Relaxed point defects in ReRh (Pnma)

Each is one defect in a periodic cell, named by the atoms that it adds and removes. Nearby atoms may have rearranged, and its site needn't be the most stable one. Unless it was free, the lattice is the bulk crystal's, which may come from another functional.

One Re vacancy (Re31Rh32), relaxed in r2SCAN:
63
Lattice="0 8.6728 -5.5295 0 8.6728 5.5295 9.3804 0 5.5295" pbc="T T T"
Rh 0.366 5.389 -2.072
Re 1.978 7.59 -2.09
Rh 0.367 9.757 -2.075
Re 1.978 11.924 -2.09
Rh 2.715 5.422 -0.688
Re 4.337 7.587 -0.691
Rh 2.719 9.757 -0.687
Re 4.337 11.927 -0.691
Rh 1.95 3.253 0.694
Re 0.351 5.412 0.69
Re 5.043 5.419 0.689
Rh 1.975 7.582 0.69
Rh 6.673 7.605 0.692
Re 0.354 9.757 0.681
Re 5.04 9.757 0.69
Rh 1.975 11.931 0.69
Rh 6.673 11.909 0.692
Re 0.351 14.102 0.69
Rh 1.95 16.261 0.694
Re 2.697 1.084 2.048
Rh 8.997 7.589 2.046
Rh 8.997 11.925 2.046
Rh 4.323 3.256 2.076
Re 2.693 5.413 2.075
Re 7.391 5.426 2.076
Rh 4.321 7.584 2.073
Re 2.696 9.757 2.068
Re 7.414 9.757 2.068
Rh 4.321 11.93 2.073
Re 2.693 14.101 2.075
Rh 4.323 16.258 2.076
Rh 5.035 1.084 3.435
Rh 5.073 9.757 3.442
Re 6.686 3.244 3.46
Rh 5.063 5.421 3.453
Rh 0.366 5.452 3.457
Re 1.999 7.607 3.459
Re 6.689 7.592 3.462
Rh 0.361 9.757 3.459
Re 1.999 11.907 3.459
Re 6.689 11.922 3.462
Rh 5.063 14.093 3.453
Re 6.686 16.27 3.46
Rh 2.715 5.419 4.842
Rh 7.414 5.406 4.838
Re 4.336 7.594 4.839
Re 9.028 7.585 4.842
Rh 7.404 9.757 4.849
Re 4.336 11.92 4.839
Re 9.028 11.928 4.842
Rh 7.414 14.108 4.838
Rh 7.436 1.084 4.863
Re 9.038 3.245 4.875
Rh 2.712 9.757 4.855
Re 9.038 16.269 4.875
Re 5.043 5.422 6.219
Rh 6.666 7.578 6.219
Re 5.039 9.757 6.222
Rh 6.666 11.936 6.219
Re 7.391 5.415 7.606
Rh 9.001 7.588 7.594
Re 7.385 9.757 7.607
Rh 9.001 11.926 7.594

One Rh vacancy (Re32Rh31), relaxed in r2SCAN:
63
Lattice="0 8.6728 -5.5295 0 8.6728 5.5295 9.3804 0 5.5295" pbc="T T T"
Rh 0.365 5.413 -2.08
Re 1.941 7.611 -2.092
Re 1.941 11.903 -2.092
Rh 2.709 5.428 -0.699
Re 4.336 7.596 -0.686
Rh 2.68 9.757 -0.711
Re 4.336 11.918 -0.686
Re 0.36 1.084 0.709
Rh 1.974 3.259 0.688
Re 0.344 5.43 0.691
Re 5.037 5.422 0.695
Rh 1.981 7.587 0.694
Rh 6.671 7.578 0.681
Re 0.355 9.757 0.672
Re 5.065 9.757 0.701
Rh 1.981 11.927 0.694
Rh 6.671 11.936 0.681
Re 0.344 14.084 0.691
Rh 1.974 16.254 0.688
Re 2.68 1.084 2.058
Rh 4.324 3.261 2.083
Re 2.696 5.416 2.079
Re 7.386 5.42 2.071
Rh 4.326 7.59 2.08
Rh 9.035 7.619 2.108
Re 2.702 9.757 2.069
Re 7.381 9.757 2.07
Rh 4.326 11.923 2.08
Rh 9.035 11.895 2.108
Re 2.696 14.098 2.079
Rh 4.324 16.253 2.083
Rh 0.365 5.428 3.45
Re 1.997 7.583 3.449
Re 1.997 11.93 3.449
Rh 5.063 1.084 3.459
Re 6.685 3.261 3.456
Rh 5.064 5.424 3.465
Re 6.699 7.609 3.455
Rh 0.373 9.757 3.454
Rh 5.057 9.757 3.467
Re 6.699 11.904 3.455
Rh 5.064 14.09 3.465
Re 6.685 16.253 3.456
Rh 7.41 1.084 4.833
Re 9.03 3.254 4.838
Rh 2.709 5.413 4.831
Rh 7.412 5.431 4.837
Re 4.334 7.585 4.844
Re 9.069 7.609 4.824
Rh 2.708 9.757 4.829
Rh 7.423 9.757 4.822
Re 4.334 11.929 4.844
Re 9.069 11.905 4.824
Rh 7.412 14.082 4.837
Re 9.03 16.26 4.838
Re 5.037 5.419 6.224
Rh 6.66 7.599 6.217
Re 5.01 9.757 6.243
Rh 6.66 11.915 6.217
Re 7.386 5.421 7.601
Rh 9.007 7.59 7.61
Re 7.382 9.757 7.599
Rh 9.007 11.924 7.61
